Relaxed structures from a DFT study of S substituting for Al at the Σ3 (111)[1-10] symmetric tilt grain boundary in CsCl-type IrAl

They can include metastable forms and reference structures, such as a clean host or a free molecule. Learned potentials proposed many of the starting structures, and made any amorphous part.

A periodic cell (Al63Ir64S), relaxed in r2SCAN with the first 20 atoms held:
128
Lattice="8.4672 0 0 4.2336 7.3328 0 0 0 28.9184" pbc="T T T"
Al 3.175 0.611 0
Al 7.409 0.611 0
Al 5.292 4.277 0
Al 9.526 4.277 0
Ir 3.175 3.055 1.289
Ir 7.409 3.055 1.289
Ir 5.292 6.722 1.289
Ir 9.526 6.722 1.289
Al 1.058 1.833 1.959
Al 5.292 1.833 1.959
Al 3.175 5.5 1.959
Al 7.409 5.5 1.959
Al 1.058 1.833 26.959
Al 5.292 1.833 26.959
Al 3.175 5.5 26.959
Al 7.409 5.5 26.959
Ir 3.175 3.055 27.63
Ir 7.409 3.055 27.63
Ir 5.292 6.722 27.63
Ir 9.526 6.722 27.63
Ir 3.177 0.612 2.964
Ir 7.411 0.613 2.964
Ir 5.294 4.279 2.962
Ir 9.527 4.279 2.963
Al 3.179 3.058 3.781
Al 7.412 3.058 3.782
Al 5.296 6.724 3.782
Al 9.529 6.724 3.784
Ir 1.063 1.836 4.657
Ir 5.296 1.839 4.654
Ir 3.182 5.502 4.654
Ir 7.411 5.502 4.653
Al 3.183 0.614 5.482
Al 7.413 0.614 5.484
Al 5.298 4.282 5.485
Al 9.531 4.284 5.482
Ir 3.184 3.061 6.368
Ir 7.415 3.062 6.369
Ir 5.299 6.725 6.369
Ir 9.533 6.727 6.362
Al 1.067 1.839 7.229
Al 5.301 1.836 7.223
Al 3.181 5.508 7.223
Al 7.42 5.507 7.223
Ir 3.197 0.611 8.059
Ir 7.407 0.611 8.061
Ir 5.301 4.284 8.082
Ir 9.536 4.298 8.059
Al 3.184 3.062 8.952
Al 7.422 3.061 8.953
Al 5.303 6.732 8.953
Al 9.538 6.73 8.996
Ir 1.071 1.842 9.732
Ir 5.305 1.817 9.796
Ir 7.443 5.521 9.794
Ir 11.634 5.521 9.796
Al 3.173 0.63 10.637
Al 7.44 0.63 10.643
Al 9.54 4.268 10.637
Al 5.306 4.287 10.678
Ir 3.209 3.076 11.435
Ir 7.406 3.077 11.437
Ir 5.308 6.711 11.437
Ir 9.545 6.735 11.658
Al 5.309 1.851 12.489
Al 3.197 5.508 12.489
Al 7.414 5.504 12.49
Ir 3.029 0.718 13.097
Ir 7.607 0.727 13.111
Ir 9.544 4.101 13.097
Ir 5.305 4.286 13.171
S 1.083 1.849 13.335
Al 9.514 6.716 14.432
Al 3.311 3.135 14.578
Al 7.281 3.132 14.59
Al 5.294 6.575 14.59
Ir 3.191 0.59 15.756
Ir 7.359 0.583 15.751
Ir 5.287 4.275 15.824
Ir 9.515 4.303 15.756
Al 5.282 1.812 16.438
Al 9.513 1.826 16.423
Al 7.42 5.507 16.438
Al 11.618 5.503 16.438
Ir 3.161 3.048 17.427
Ir 7.408 3.048 17.429
Ir 5.285 6.726 17.429
Ir 9.52 6.719 17.46
Al 3.165 0.61 18.248
Al 7.407 0.61 18.246
Al 9.52 4.27 18.248
Al 5.285 4.274 18.283
Ir 5.286 1.832 19.134
Ir 9.52 1.83 19.131
Ir 7.402 5.496 19.134
Ir 11.638 5.496 19.134
Al 3.169 3.052 19.957
Al 7.405 3.052 19.958
Al 5.287 6.721 19.958
Al 9.52 6.719 19.964
Ir 3.171 0.609 20.846
Ir 7.404 0.609 20.846
Ir 9.521 4.275 20.846
Ir 5.287 4.275 20.854
Al 5.288 1.83 21.698
Al 9.522 1.831 21.696
Al 7.406 5.498 21.698
Al 11.638 5.498 21.698
Ir 3.171 3.054 22.549
Ir 7.406 3.054 22.549
Ir 5.289 6.72 22.549
Ir 9.522 6.72 22.55
Al 3.172 0.61 23.434
Al 7.406 0.61 23.433
Al 5.289 4.276 23.437
Al 9.523 4.276 23.434
Ir 5.289 1.832 24.263
Ir 9.523 1.832 24.262
Ir 7.406 5.498 24.263
Ir 11.64 5.498 24.263
Al 3.173 3.054 25.137
Al 7.407 3.055 25.137
Al 5.29 6.721 25.137
Al 9.524 6.721 25.138
Ir 3.174 0.61 25.953
Ir 7.407 0.61 25.953
Ir 5.29 4.277 25.954
Ir 9.524 4.277 25.953

A periodic cell (Al63Ir64S), relaxed in r2SCAN with the first 20 atoms held:
128
Lattice="8.4672 0 0 4.2336 7.3328 0 0 0 28.9184" pbc="T T T"
Al 3.175 0.611 0
Al 7.409 0.611 0
Al 5.292 4.277 0
Al 9.526 4.277 0
Ir 3.175 3.055 1.289
Ir 7.409 3.055 1.289
Ir 5.292 6.722 1.289
Ir 9.526 6.722 1.289
Al 1.058 1.833 1.959
Al 5.292 1.833 1.959
Al 3.175 5.5 1.959
Al 7.409 5.5 1.959
Al 1.058 1.833 26.959
Al 5.292 1.833 26.959
Al 3.175 5.5 26.959
Al 7.409 5.5 26.959
Ir 3.175 3.055 27.63
Ir 7.409 3.055 27.63
Ir 5.292 6.722 27.63
Ir 9.526 6.722 27.63
Ir 3.175 0.611 2.965
Ir 7.409 0.611 2.966
Ir 5.292 4.278 2.965
Ir 9.525 4.277 2.965
Al 3.175 3.056 3.78
Al 7.41 3.056 3.781
Al 5.293 6.722 3.782
Al 9.526 6.722 3.781
Ir 1.059 1.834 4.656
Ir 5.293 1.834 4.654
Ir 3.176 5.5 4.656
Ir 7.41 5.5 4.656
Al 3.176 0.611 5.483
Al 7.411 0.612 5.485
Al 5.294 4.279 5.483
Al 9.527 4.278 5.484
Ir 3.177 3.057 6.368
Ir 7.412 3.057 6.368
Ir 5.295 6.722 6.37
Ir 9.527 6.722 6.368
Al 1.06 1.833 7.222
Al 5.296 1.834 7.212
Al 3.179 5.502 7.222
Al 7.411 5.501 7.223
Ir 3.178 0.611 8.069
Ir 7.413 0.612 8.07
Ir 5.296 4.28 8.069
Ir 9.529 4.279 8.074
Al 3.176 3.059 8.949
Al 7.414 3.056 8.956
Al 5.296 6.723 8.968
Al 9.531 6.723 8.956
Ir 1.058 1.828 9.788
Ir 5.298 1.834 9.768
Ir 3.184 5.509 9.787
Ir 7.412 5.501 9.793
Al 3.177 0.609 10.654
Al 7.42 0.61 10.665
Al 5.298 4.285 10.654
Al 9.525 4.283 10.671
Ir 3.165 3.066 11.431
Ir 7.417 3.052 11.473
Ir 5.304 6.721 11.512
Ir 9.537 6.724 11.472
Al 5.325 1.818 12.409
Al 9.535 1.866 12.507
Al 7.401 5.509 12.513
Al 11.624 5.483 12.505
Ir 3.191 0.631 13.135
Ir 5.286 4.259 13.134
Ir 7.419 0.61 13.16
Ir 9.465 4.319 13.189
S 3.827 2.687 14.46
Al 7.47 3.01 14.459
Al 5.318 6.714 14.459
Al 9.605 6.702 14.459
Ir 9.465 4.319 15.729
Ir 3.19 0.632 15.784
Ir 7.419 0.611 15.758
Ir 5.286 4.26 15.785
Al 9.535 1.866 16.411
Al 7.401 5.509 16.406
Al 11.624 5.483 16.413
Al 5.325 1.819 16.509
Ir 7.417 3.052 17.446
Ir 5.303 6.722 17.407
Ir 9.537 6.725 17.447
Ir 3.165 3.067 17.488
Al 9.525 4.283 18.247
Al 3.176 0.609 18.265
Al 7.42 0.61 18.254
Al 5.298 4.286 18.265
Ir 1.058 1.828 19.131
Ir 3.184 5.51 19.131
Ir 7.412 5.502 19.126
Ir 5.298 1.835 19.15
Al 3.176 3.059 19.97
Al 7.414 3.057 19.963
Al 5.296 6.724 19.951
Al 9.531 6.723 19.963
Ir 3.178 0.612 20.85
Ir 7.413 0.612 20.848
Ir 5.296 4.28 20.85
Ir 9.529 4.279 20.845
Al 1.06 1.833 21.696
Al 5.296 1.834 21.706
Al 3.179 5.503 21.696
Al 7.411 5.502 21.696
Ir 5.295 6.723 22.549
Ir 3.177 3.057 22.551
Ir 7.412 3.058 22.55
Ir 9.527 6.722 22.55
Al 3.176 0.612 23.436
Al 7.411 0.612 23.434
Al 5.294 4.279 23.436
Al 9.527 4.279 23.435
Ir 1.059 1.834 24.263
Ir 5.293 1.834 24.265
Ir 3.176 5.5 24.263
Ir 7.41 5.5 24.263
Al 3.175 3.056 25.139
Al 7.41 3.056 25.138
Al 5.293 6.722 25.137
Al 9.526 6.722 25.138
Ir 3.175 0.611 25.954
Ir 7.409 0.611 25.953
Ir 5.292 4.278 25.954
Ir 9.525 4.278 25.954

A slab (Al63Ir64S), relaxed in r2SCAN with the first 20 atoms held:
128
Lattice="8.4672 0 0 4.2336 7.3328 0 0 0 40.12" pbc="T T F"
Al 5.289 1.839 17.598
Al 9.523 1.839 17.598
Al 7.406 5.506 17.598
Al 11.639 5.506 17.598
Ir 3.172 3.061 18.259
Ir 7.406 3.061 18.259
Ir 5.289 6.728 18.259
Ir 9.523 6.728 18.259
Al 3.172 0.617 19.563
Al 7.406 0.617 19.563
Al 5.289 4.283 19.563
Al 9.523 4.283 19.563
Ir 3.172 3.061 20.841
Ir 7.406 3.061 20.841
Ir 5.289 6.728 20.841
Ir 9.523 6.728 20.841
Al 5.289 1.839 21.519
Al 9.523 1.839 21.519
Al 7.406 5.506 21.519
Al 11.639 5.506 21.519
S 1.056 1.829 5.778
Ir 2.93 0.749 6.543
Ir 7.649 0.749 6.544
Ir 9.523 3.993 6.541
Ir 5.289 4.276 6.468
Al 5.29 1.784 7.046
Al 7.448 5.521 7.048
Al 11.598 5.521 7.048
Ir 9.523 6.721 7.983
Ir 3.171 3.052 8.09
Ir 7.408 3.052 8.09
Ir 5.29 6.723 8.089
Al 5.29 4.277 8.847
Al 3.168 0.612 8.906
Al 7.411 0.612 8.906
Al 9.523 4.271 8.904
Ir 5.29 1.832 9.766
Ir 9.523 1.833 9.797
Ir 7.407 5.499 9.766
Ir 11.639 5.499 9.766
Al 9.523 6.721 10.53
Al 3.171 3.054 10.572
Al 7.408 3.054 10.572
Al 5.29 6.723 10.572
Ir 3.182 0.606 11.491
Ir 7.397 0.606 11.491
Ir 5.29 4.278 11.48
Ir 9.523 4.289 11.49
Al 5.29 1.835 12.319
Al 9.523 1.834 12.305
Al 7.406 5.5 12.319
Al 11.641 5.5 12.319
Ir 3.172 3.057 13.182
Ir 7.407 3.057 13.182
Ir 5.29 6.724 13.182
Ir 9.523 6.724 13.18
Al 3.173 0.613 14.062
Al 7.406 0.613 14.062
Al 5.29 4.28 14.058
Al 9.523 4.281 14.062
Ir 5.29 1.837 14.897
Ir 9.523 1.837 14.894
Ir 7.406 5.503 14.897
Ir 11.64 5.503 14.897
Al 3.172 3.059 15.762
Al 7.407 3.059 15.762
Al 5.289 6.726 15.762
Al 9.523 6.725 15.759
Ir 3.173 0.616 16.588
Ir 7.406 0.616 16.588
Ir 5.289 4.283 16.587
Ir 9.523 4.283 16.587
Ir 3.172 0.616 22.522
Ir 7.406 0.616 22.522
Ir 5.289 4.282 22.522
Ir 9.522 4.282 22.521
Al 3.172 3.058 23.339
Al 7.405 3.058 23.339
Al 5.289 6.725 23.339
Al 9.522 6.725 23.339
Ir 5.288 1.836 24.214
Ir 9.522 1.836 24.214
Ir 7.405 5.502 24.214
Ir 11.639 5.502 24.214
Al 3.172 0.612 25.048
Al 7.405 0.612 25.048
Al 5.288 4.279 25.048
Al 9.522 4.279 25.048
Ir 3.171 3.056 25.925
Ir 7.405 3.056 25.925
Ir 5.288 6.722 25.925
Ir 9.522 6.722 25.925
Al 5.288 1.833 26.792
Al 9.522 1.833 26.792
Al 7.405 5.499 26.792
Al 11.638 5.499 26.792
Ir 3.171 0.609 27.632
Ir 7.405 0.609 27.632
Ir 5.288 4.276 27.632
Ir 9.522 4.276 27.632
Al 3.171 3.053 28.51
Al 7.405 3.053 28.51
Al 5.288 6.719 28.51
Al 9.522 6.719 28.51
Ir 5.288 1.829 29.347
Ir 9.521 1.829 29.347
Ir 7.405 5.496 29.347
Ir 11.638 5.496 29.347
Al 3.171 0.608 30.26
Al 7.404 0.608 30.26
Al 5.288 4.274 30.26
Al 9.521 4.274 30.26
Ir 3.171 3.051 31.018
Ir 7.404 3.051 31.018
Ir 5.288 6.717 31.018
Ir 9.521 6.717 31.018
Al 5.287 1.83 32.158
Al 9.521 1.83 32.159
Al 7.404 5.497 32.158
Al 11.638 5.497 32.159
Ir 3.171 0.608 32.749
Ir 7.404 0.609 32.749
Ir 5.288 4.275 32.749
Ir 9.521 4.275 32.749
Al 3.171 3.049 33.624
Al 7.405 3.049 33.624
Al 5.287 6.716 33.624
Al 9.521 6.715 33.624

A slab (Al63Ir64S), relaxed in r2SCAN with the first 20 atoms held:
128
Lattice="8.4672 0 0 4.2336 7.3328 0 0 0 40.12" pbc="T T F"
Al 5.289 1.839 17.598
Al 9.523 1.839 17.598
Al 7.406 5.506 17.598
Al 11.639 5.506 17.598
Ir 3.172 3.061 18.259
Ir 7.406 3.061 18.259
Ir 5.289 6.728 18.259
Ir 9.523 6.728 18.259
Al 3.172 0.617 19.563
Al 7.406 0.617 19.563
Al 5.289 4.283 19.563
Al 9.523 4.283 19.563
Ir 3.172 3.061 20.841
Ir 7.406 3.061 20.841
Ir 5.289 6.728 20.841
Ir 9.523 6.728 20.841
Al 5.289 1.839 21.519
Al 9.523 1.839 21.519
Al 7.406 5.506 21.519
Al 11.639 5.506 21.519
S 5.293 1.844 5.216
Ir 3.335 0.716 6.414
Ir 7.245 0.716 6.414
Ir 5.29 4.101 6.413
Ir 9.523 4.289 6.526
Al 1.056 1.802 6.984
Al 3.21 5.53 6.982
Al 7.37 5.53 6.983
Al 5.289 1.844 7.45
Ir 5.29 6.732 7.932
Ir 3.153 3.078 8.066
Ir 7.427 3.077 8.066
Ir 9.523 6.71 8.065
Al 3.156 0.611 8.852
Al 7.423 0.611 8.852
Al 5.29 4.307 8.851
Al 9.523 4.288 8.899
Ir 9.523 1.835 9.736
Ir 7.4 5.514 9.736
Ir 11.646 5.514 9.736
Ir 5.29 1.844 9.853
Al 5.29 6.731 10.525
Al 3.167 3.068 10.576
Al 7.412 3.068 10.576
Al 9.523 6.725 10.576
Ir 3.167 0.617 11.474
Ir 7.412 0.617 11.474
Ir 5.29 4.294 11.474
Ir 9.523 4.287 11.472
Al 9.523 1.836 12.312
Al 7.401 5.511 12.312
Al 11.645 5.511 12.312
Al 5.289 1.842 12.365
Ir 3.168 3.066 13.176
Ir 7.41 3.066 13.176
Ir 5.289 6.73 13.166
Ir 9.523 6.726 13.176
Al 3.169 0.618 14.058
Al 7.409 0.618 14.058
Al 5.289 4.289 14.058
Al 9.523 4.286 14.063
Ir 5.289 1.841 14.898
Ir 9.523 1.841 14.888
Ir 7.406 5.508 14.887
Ir 11.64 5.508 14.888
Al 3.171 3.064 15.765
Al 7.407 3.064 15.765
Al 5.289 6.729 15.76
Al 9.523 6.728 15.765
Ir 3.172 0.618 16.58
Ir 7.407 0.619 16.58
Ir 5.289 4.286 16.58
Ir 9.523 4.285 16.582
Ir 3.173 0.616 22.523
Ir 7.407 0.616 22.523
Ir 5.289 4.282 22.523
Ir 9.523 4.282 22.523
Al 3.173 3.058 23.343
Al 7.407 3.058 23.337
Al 5.29 6.724 23.337
Al 9.523 6.724 23.337
Ir 5.291 1.835 24.216
Ir 9.524 1.835 24.216
Ir 7.407 5.502 24.217
Ir 11.641 5.502 24.215
Al 3.174 0.615 25.047
Al 7.407 0.612 25.048
Al 5.288 4.277 25.047
Al 9.527 4.277 25.047
Ir 3.174 3.055 25.935
Ir 7.408 3.056 25.925
Ir 5.292 6.72 25.925
Ir 9.523 6.72 25.925
Al 1.06 1.833 26.79
Al 5.289 1.833 26.79
Al 3.174 5.495 26.789
Al 7.408 5.498 26.796
Ir 3.175 0.614 27.634
Ir 7.408 0.608 27.633
Ir 5.286 4.272 27.635
Ir 9.53 4.271 27.635
Al 7.408 3.055 28.498
Al 5.295 6.717 28.499
Al 9.522 6.717 28.499
Al 3.175 3.052 28.571
Ir 5.3 1.824 29.351
Ir 9.518 1.824 29.351
Ir 7.409 5.496 29.363
Ir 11.642 5.505 29.351
Al 3.175 0.612 30.242
Al 5.288 4.271 30.241
Al 9.53 4.271 30.241
Al 7.409 0.606 30.273
Ir 7.409 3.028 31.006
Ir 5.273 6.728 31.008
Ir 9.545 6.728 31.008
Ir 3.175 3.051 31.1
Al 1.085 1.844 32.127
Al 5.266 1.844 32.127
Al 3.176 5.464 32.129
Al 7.409 5.496 32.133
Ir 3.176 0.556 32.696
Ir 5.338 4.299 32.695
Ir 9.481 4.299 32.695
Ir 7.409 0.606 32.79
Al 7.409 3.053 33.575
Al 5.296 6.712 33.578
Al 9.523 6.712 33.578

A slab (Al63Ir64S), relaxed in r2SCAN with the first 20 atoms held:
128
Lattice="8.4672 0 0 4.2336 7.3328 0 0 0 40.12" pbc="T T F"
Al 5.289 1.839 17.598
Al 9.523 1.839 17.598
Al 7.406 5.506 17.598
Al 11.639 5.506 17.598
Ir 3.172 3.061 18.259
Ir 7.406 3.061 18.259
Ir 5.289 6.728 18.259
Ir 9.523 6.728 18.259
Al 3.172 0.617 19.563
Al 7.406 0.617 19.563
Al 5.289 4.283 19.563
Al 9.523 4.283 19.563
Ir 3.172 3.061 20.841
Ir 7.406 3.061 20.841
Ir 5.289 6.728 20.841
Ir 9.523 6.728 20.841
Al 5.289 1.839 21.519
Al 9.523 1.839 21.519
Al 7.406 5.506 21.519
Al 11.639 5.506 21.519
Ir 3.172 0.618 6.494
Ir 7.406 0.618 6.494
Ir 5.289 4.284 6.494
Ir 9.523 4.284 6.494
Al 5.289 1.839 7.07
Al 9.523 1.839 7.07
Al 7.406 5.505 7.07
Al 11.639 5.505 7.07
Ir 3.172 3.061 8.055
Ir 7.406 3.061 8.055
Ir 5.289 6.727 8.055
Ir 9.523 6.727 8.055
Al 3.172 0.616 8.882
Al 7.406 0.616 8.882
Al 5.289 4.282 8.882
Al 9.523 4.282 8.882
Ir 5.289 1.838 9.762
Ir 9.523 1.838 9.762
Ir 7.406 5.505 9.762
Ir 11.639 5.505 9.762
Al 3.172 3.06 10.568
Al 7.406 3.06 10.568
Al 5.289 6.726 10.568
Al 9.523 6.726 10.568
Ir 3.172 0.616 11.48
Ir 7.406 0.616 11.48
Ir 5.289 4.282 11.48
Ir 9.523 4.282 11.48
Al 5.289 1.838 12.322
Al 9.523 1.838 12.322
Al 7.406 5.504 12.322
Al 11.639 5.504 12.322
Ir 3.172 3.06 13.176
Ir 7.406 3.06 13.176
Ir 5.289 6.726 13.176
Ir 9.523 6.726 13.176
Al 3.172 0.616 14.061
Al 7.406 0.616 14.061
Al 5.289 4.282 14.062
Al 9.523 4.282 14.062
Ir 5.289 1.839 14.891
Ir 9.523 1.839 14.891
Ir 7.406 5.505 14.891
Ir 11.639 5.505 14.891
Al 3.172 3.061 15.764
Al 7.406 3.061 15.764
Al 5.289 6.727 15.764
Al 9.523 6.727 15.764
Ir 3.172 0.617 16.582
Ir 7.406 0.617 16.582
Ir 5.289 4.284 16.583
Ir 9.523 4.284 16.583
Ir 3.173 0.617 22.524
Ir 7.407 0.617 22.524
Ir 5.29 4.283 22.524
Ir 9.523 4.283 22.524
Al 3.173 3.06 23.339
Al 7.407 3.06 23.337
Al 5.29 6.726 23.337
Al 9.523 6.726 23.337
Ir 5.291 1.837 24.218
Ir 9.523 1.837 24.218
Ir 7.407 5.504 24.221
Ir 11.64 5.505 24.218
Al 3.174 0.617 25.045
Al 7.407 0.615 25.048
Al 5.288 4.28 25.045
Al 9.526 4.28 25.045
Ir 3.174 3.059 25.933
Ir 7.407 3.059 25.931
Ir 5.291 6.724 25.931
Ir 9.524 6.724 25.931
Al 5.29 1.836 26.785
Al 9.525 1.836 26.785
Al 7.407 5.502 26.793
Al 11.641 5.501 26.785
Ir 3.174 0.619 27.639
Ir 7.408 0.613 27.649
Ir 5.286 4.276 27.64
Ir 9.53 4.276 27.64
Al 3.174 3.057 28.534
Al 7.408 3.061 28.502
Al 5.295 6.721 28.502
Al 9.521 6.721 28.502
Ir 1.058 1.833 29.362
Ir 5.291 1.833 29.362
Ir 7.408 5.501 29.357
Ir 11.642 5.5 29.363
Al 3.175 0.61 30.244
Al 5.293 4.279 30.243
Al 9.523 4.28 30.243
Al 7.408 0.613 30.27
Ir 7.408 3.063 31.027
Ir 5.297 6.719 31.028
Ir 9.519 6.719 31.028
Ir 3.175 3.054 31.119
Al 5.332 1.812 32.07
Al 9.484 1.812 32.07
Al 11.642 5.549 32.074
Al 7.408 5.501 32.221
Ir 3.175 0.647 32.728
Ir 5.26 4.262 32.726
Ir 9.556 4.262 32.726
Ir 7.408 0.613 32.794
S 3.175 3.058 33.593
Al 7.408 3.064 33.592
Al 5.3 6.715 33.594
Al 9.517 6.716 33.594
